Relaxed surfaces of Ca5Li2C6O20H4 (P21/c)

Miller indices refer to the conventional cell with roughly a = 25.5 Å, b = 4.9 Å, c = 6.3 Å, beta = 92.4°. A slab's termination, or an adsorbate's site, needn't be the most stable one. Unless it was free, the lattice is the bulk crystal's, which may come from another functional.

A (100) slab (12 C, 10 Ca, 8 H, 4 Li and 40 O atoms), relaxed in r2SCAN+rVV10:
74
Lattice="4.918 0 0 0 6.33 0 0 0 41.0748" pbc="T T F"
H 3.057 0.325 7.453
H 4.32 3.49 7.453
O 3.254 0.465 8.382
O 4.123 3.63 8.382
H 4.846 3.062 8.903
H 2.531 6.227 8.903
Li 2.74 2.219 9.327
Li 4.637 5.384 9.327
O 0.836 2.306 9.727
O 1.623 5.471 9.727
C 0.171 1.975 10.788
C 2.288 5.14 10.788
O 3.831 2.196 10.856
O 3.546 5.361 10.856
O 0.781 1.417 11.773
O 1.678 4.582 11.773
Ca 2.508 2.61 12.767
Ca 4.869 5.775 12.767
O 3.079 0.559 13.741
O 4.298 3.724 13.741
O 1.141 0.034 14.703
C 2.426 0.049 14.725
C 0.033 3.214 14.725
O 1.318 3.199 14.703
O 4.32 2.72 15.731
O 3.057 5.885 15.731
Ca 4.916 0.644 16.657
Ca 2.461 3.809 16.657
O 1.829 1.754 17.603
O 0.63 4.919 17.603
C 2.471 1.253 18.598
O 3.756 1.253 18.596
O 3.621 4.418 18.596
C 4.906 4.418 18.598
O 1.833 0.752 19.595
O 0.626 3.917 19.595
Ca 0 1.858 20.537
Ca 2.459 5.023 20.537
O 3.085 2.964 21.48
O 4.292 6.129 21.48
O 1.162 2.462 22.479
C 2.447 2.463 22.477
C 0.012 5.628 22.477
O 1.297 5.627 22.479
O 3.089 1.962 23.472
O 4.288 5.127 23.472
Ca 0.002 3.071 24.418
Ca 2.457 6.236 24.418
O 0.598 0.995 25.344
O 1.861 4.16 25.344
C 4.885 0.501 26.35
C 2.492 3.666 26.35
O 3.6 0.517 26.372
O 3.777 3.682 26.372
O 1.839 3.156 27.334
O 0.62 6.321 27.334
Ca 2.41 1.106 28.307
Ca 0.049 4.271 28.307
O 4.137 2.298 29.302
O 3.24 5.463 29.302
O 1.087 1.519 30.219
O 1.372 4.684 30.219
C 4.747 1.74 30.287
C 2.63 4.905 30.287
O 4.082 1.41 31.348
O 3.295 4.575 31.348
Li 2.178 1.496 31.748
Li 0.281 4.661 31.748
H 0.072 0.653 32.172
H 2.387 3.818 32.172
O 0.795 0.085 32.693
O 1.664 3.25 32.693
H 0.598 0.225 33.622
H 1.861 3.39 33.622

A (100) slab (24 C, 20 Ca, 16 H, 8 Li and 80 O atoms), relaxed in r2SCAN+rVV10 with the first 80 atoms held:
148
Lattice="4.918 0 0 0 6.33 0 0 0 66.6374" pbc="T T F"
O 1.833 0.751 19.595
O 0.626 3.916 19.595
Ca 0 1.858 20.537
Ca 2.459 5.023 20.537
O 3.085 2.964 21.48
O 4.292 6.129 21.48
O 1.172 2.468 22.474
C 2.45 2.469 22.472
C 0.009 5.634 22.472
O 1.287 5.633 22.474
O 3.088 1.973 23.463
O 4.289 5.138 23.463
Ca 0.003 3.084 24.407
Ca 2.456 6.249 24.407
O 0.592 1.006 25.332
O 1.867 4.171 25.332
C 4.886 0.515 26.333
C 2.491 3.68 26.333
O 3.609 0.53 26.359
O 3.768 3.695 26.359
O 0.622 0.007 27.309
O 1.837 3.172 27.309
Ca 2.401 1.126 28.289
Ca 0.058 4.291 28.289
O 4.089 2.349 29.307
O 3.288 5.514 29.307
O 1.028 1.536 30.176
O 1.431 4.701 30.176
C 4.705 1.79 30.278
C 2.672 4.955 30.278
O 4.061 1.495 31.356
O 3.317 4.66 31.356
Li 2.127 1.503 31.689
Li 0.333 4.668 31.689
H 0.16 0.578 32.171
H 2.299 3.743 32.171
O 0.892 0.05 32.609
O 1.567 3.215 32.609
H 4.169 2.261 33.073
H 3.208 5.426 33.073
H 0.749 0.148 33.565
H 1.71 3.313 33.565
O 4.026 2.358 34.028
O 3.351 5.523 34.028
H 4.758 1.83 34.467
H 2.619 4.995 34.467
Li 2.792 0.905 34.948
Li 4.586 4.07 34.948
O 0.858 0.913 35.281
O 1.601 4.078 35.281
C 0.213 0.618 36.359
C 2.246 3.783 36.359
O 3.89 0.873 36.461
O 3.487 4.038 36.461
O 0.829 0.059 37.331
O 1.63 3.224 37.331
Ca 2.517 1.283 38.349
Ca 4.86 4.448 38.349
O 4.296 2.401 39.329
O 3.081 5.566 39.329
C 0.032 1.893 40.304
O 1.309 1.878 40.278
O 1.15 5.043 40.278
C 2.427 5.058 40.304
O 4.326 1.402 41.306
O 3.051 4.567 41.306
Ca 2.462 2.489 42.23
Ca 4.915 5.654 42.23
O 1.83 0.435 43.175
O 0.629 3.6 43.175
O 3.631 3.105 44.164
C 4.909 3.105 44.165
C 2.468 6.27 44.165
O 3.746 6.27 44.164
O 0.626 2.609 45.157
O 1.833 5.774 45.157
Ca 0 0.55 46.1
Ca 2.459 3.715 46.1
O 3.085 1.657 47.043
O 4.292 4.822 47.043
H 3.057 0.325 7.453
H 4.32 3.49 7.453
O 3.254 0.465 8.382
O 4.123 3.63 8.382
H 4.846 3.062 8.903
H 2.531 6.227 8.903
Li 2.74 2.219 9.327
Li 4.637 5.384 9.327
O 0.836 2.306 9.727
O 1.623 5.471 9.727
C 0.171 1.975 10.788
C 2.288 5.14 10.788
O 3.831 2.196 10.856
O 3.546 5.361 10.856
O 0.781 1.417 11.773
O 1.678 4.582 11.773
Ca 2.508 2.61 12.767
Ca 4.869 5.775 12.767
O 3.079 0.559 13.741
O 4.298 3.724 13.741
O 1.141 0.034 14.703
C 2.426 0.049 14.725
C 0.033 3.214 14.725
O 1.318 3.199 14.703
O 4.32 2.72 15.731
O 3.057 5.885 15.731
Ca 4.916 0.644 16.657
Ca 2.461 3.809 16.657
O 1.829 1.754 17.603
O 0.63 4.919 17.603
C 2.471 1.253 18.598
O 3.756 1.253 18.596
O 3.621 4.418 18.596
C 4.906 4.418 18.598
O 1.162 1.155 48.042
C 2.447 1.155 48.04
C 0.012 4.32 48.04
O 1.297 4.32 48.042
O 3.089 0.654 49.035
O 4.288 3.819 49.035
Ca 0.002 1.764 49.98
Ca 2.457 4.929 49.98
O 1.861 2.853 50.907
O 0.598 6.018 50.907
C 2.492 2.359 51.912
O 3.777 2.375 51.934
O 3.6 5.54 51.934
C 4.885 5.524 51.912
O 1.839 1.849 52.897
O 0.62 5.014 52.897
Ca 0.049 2.964 53.87
Ca 2.41 6.129 53.87
O 4.137 0.991 54.865
O 3.24 4.156 54.865
O 1.087 0.212 55.781
C 4.747 0.433 55.849
O 1.372 3.377 55.781
C 2.63 3.598 55.849
O 4.082 0.103 56.911
O 3.295 3.268 56.911
Li 2.178 0.189 57.311
Li 0.281 3.354 57.311
H 2.387 2.511 57.735
H 0.072 5.676 57.735
O 1.664 1.943 58.256
O 0.795 5.108 58.256
H 1.861 2.083 59.185
H 0.598 5.248 59.185
